Relaxed point defects in Sm2Ge2O7 (Fd-3m)

Each is one defect in a periodic cell, named by the atoms that it adds and removes. Nearby atoms may have rearranged, and its site needn't be the most stable one. Unless it was free, the lattice is the bulk crystal's, which may come from another functional.

One O vacancy (Ge16O55Sm16), relaxed in r2SCAN:
87
Lattice="0 10.0644 0 -10.0644 0 0 0 0 10.0644" pbc="T T T"
Sm -2.528 2.509 0.007
Sm -10.052 5.015 0.005
Ge -5.034 5.023 0.011
Sm -7.554 7.555 0.002
Ge -7.547 2.441 0.075
O -1.28 8.805 0.731
O -6.261 3.744 0.803
O -3.757 8.28 1.25
O -8.846 9.295 1.222
O -3.844 1.258 1.258
O -0.769 1.258 1.258
O -8.846 3.286 1.294
O -3.757 4.301 1.267
O -8.807 6.29 1.258
O -5.783 6.29 1.258
O -1.758 6.29 1.258
O -6.261 8.837 1.713
O -1.28 3.776 1.785
Ge -7.547 0.075 2.441
Sm -2.528 0.007 2.509
Ge -0.028 2.532 2.532
Sm -7.554 5.026 2.514
Ge -2.506 5.058 2.522
Sm -10.052 7.566 2.511
Ge -5.034 7.558 2.505
Sm -4.924 2.594 2.594
O -8.846 1.294 3.286
O -3.779 6.299 3.262
O -6.261 0.803 3.744
O -8.277 8.843 3.737
O -1.28 1.785 3.776
O -9.331 3.796 3.796
O -6.293 3.789 3.789
O -3.261 3.793 3.793
O -1.26 5.79 3.78
O -6.294 6.819 3.765
O -4.291 8.82 3.76
O -1.265 8.819 3.762
O -3.757 1.267 4.301
O -8.807 6.309 4.283
Sm -10.052 0.005 5.015
Ge -5.034 0.011 5.023
Sm -7.554 2.514 5.026
Ge -10.059 5.04 5.04
Ge -7.552 7.571 5.009
Sm -2.515 7.555 5.026
Ge -2.506 2.522 5.058
Sm -5.06 5.057 5.057
O -1.26 3.78 5.79
O -6.294 8.816 5.762
O -8.807 1.258 6.29
O -5.783 1.258 6.29
O -1.758 1.258 6.29
O -3.779 3.262 6.299
O -8.807 4.283 6.309
O -6.804 6.29 6.29
O -3.76 6.29 6.29
O -0.742 6.29 6.29
O -8.807 8.297 6.272
O -3.779 9.319 6.281
O -6.294 3.765 6.819
O -1.26 8.8 6.79
Ge -10.059 7.54 7.54
Sm -5.06 7.524 7.524
Ge -2.506 10.058 7.523
Sm -7.554 0.002 7.555
Sm -10.052 2.511 7.566
Ge -5.034 2.505 7.558
Ge -7.552 5.009 7.571
Sm -2.515 5.026 7.555
O -3.757 1.25 8.28
O -8.807 6.272 8.297
O -1.28 0.731 8.805
O -6.261 1.713 8.837
O -8.277 3.737 8.843
O -4.291 3.76 8.82
O -1.265 3.762 8.819
O -6.294 5.762 8.816
O -1.26 6.79 8.8
O -9.331 8.785 8.785
O -6.293 8.792 8.792
O -3.261 8.787 8.787
O -8.846 1.222 9.295
O -3.779 6.281 9.319
Sm -4.924 9.987 9.987
Ge -0.028 10.048 10.048
Ge -2.506 7.523 10.058
